Relaxed crystal structures

TaWSe4 (Pm), relaxed in r2SCAN+rVV10:
{"group": "Pm", "cell": {"a": 5.862, "b": 3.383, "c": 6.731, "beta": 107.08}, "sites": [["Ta", "1a", 0, 0, 0], ["W", "1b", 0.4835, 0.5, -0.0005], ["Se", "1a", 0.57, 0, 0.7473], ["Se", "1a", 0.7398, 0, 0.2519], ["Se", "1b", 0.0716, 0.5, 0.7374], ["Se", "1b", 0.2487, 0.5, 0.2616]]}

TaWSe4 (Pm), relaxed in r2SCAN+rVV10:
{"group": "Pm", "cell": {"a": 11.699, "b": 3.376, "c": 6.778, "beta": 106.97}, "sites": [["Ta", "1a", 0, 0, 0], ["Ta", "1b", 0.2734, 0.5, -0.0005], ["W", "1a", 0.516, 0, -0.0004], ["W", "1b", 0.7635, 0.5, 0.0001], ["Se", "1b", 0.141, 0.5, 0.2491], ["Se", "1b", 0.0565, 0.5, 0.7498], ["Se", "1a", 0.3968, 0, 0.26], ["Se", "1a", 0.3087, 0, 0.7383], ["Se", "1b", 0.6405, 0.5, 0.2523], ["Se", "1b", 0.5553, 0.5, 0.7471], ["Se", "1a", 0.8846, 0, 0.2624], ["Se", "1a", 0.7957, 0, 0.738]]}

TaMoSe4 (Pm), relaxed in r2SCAN+rVV10:
{"group": "Pm", "cell": {"a": 11.703, "b": 3.382, "c": 6.759, "beta": 107.06}, "sites": [["Ta", "1a", 0, 0, 0], ["Ta", "1b", 0.2739, 0.5, 0.0001], ["Mo", "1a", 0.5177, 0, -0.0001], ["Mo", "1b", 0.7641, 0.5, 0.0001], ["Se", "1b", 0.1414, 0.5, 0.2498], ["Se", "1b", 0.0568, 0.5, 0.7494], ["Se", "1a", 0.3976, 0, 0.2605], ["Se", "1a", 0.3092, 0, 0.7387], ["Se", "1b", 0.6418, 0.5, 0.2526], ["Se", "1b", 0.5563, 0.5, 0.7472], ["Se", "1a", 0.886, 0, 0.2632], ["Se", "1a", 0.7966, 0, 0.737]]}

TaMoTe4 (Pmn21), relaxed in r2SCAN+rVV10:
{"group": "Pmn2_1", "cell": {"a": 3.544, "b": 6.506, "c": 13.552}, "sites": [["Ta", "2a", 0, 0.5641, 0.5], ["Mo", "2a", 0, 0.0758, 0.0134], ["Te", "2a", 0, 0.8277, 0.6584], ["Te", "2a", 0, 0.6886, 0.1095], ["Te", "2a", 0, 0.3334, 0.853], ["Te", "2a", 0, 0.167, 0.4036]]}

TaMoSe4 (Pm), relaxed in r2SCAN+rVV10:
{"group": "Pm", "cell": {"a": 11.703, "b": 3.381, "c": 7.544, "beta": 120.96}, "sites": [["Ta", "1a", 0, 0, 0], ["Ta", "1b", 0.7266, 0.5, 0.0015], ["Mo", "1a", 0.4823, 0, -0.0003], ["Mo", "1b", 0.2356, 0.5, -0.0009], ["Se", "1b", 0.9841, 0.5, 0.2499], ["Se", "1b", 0.8179, 0.5, 0.7505], ["Se", "1a", 0.733, 0, 0.2615], ["Se", "1a", 0.5611, 0, 0.7404], ["Se", "1b", 0.4844, 0.5, 0.2519], ["Se", "1b", 0.317, 0.5, 0.7465], ["Se", "1a", 0.2456, 0, 0.262], ["Se", "1a", 0.071, 0, 0.7362]]}
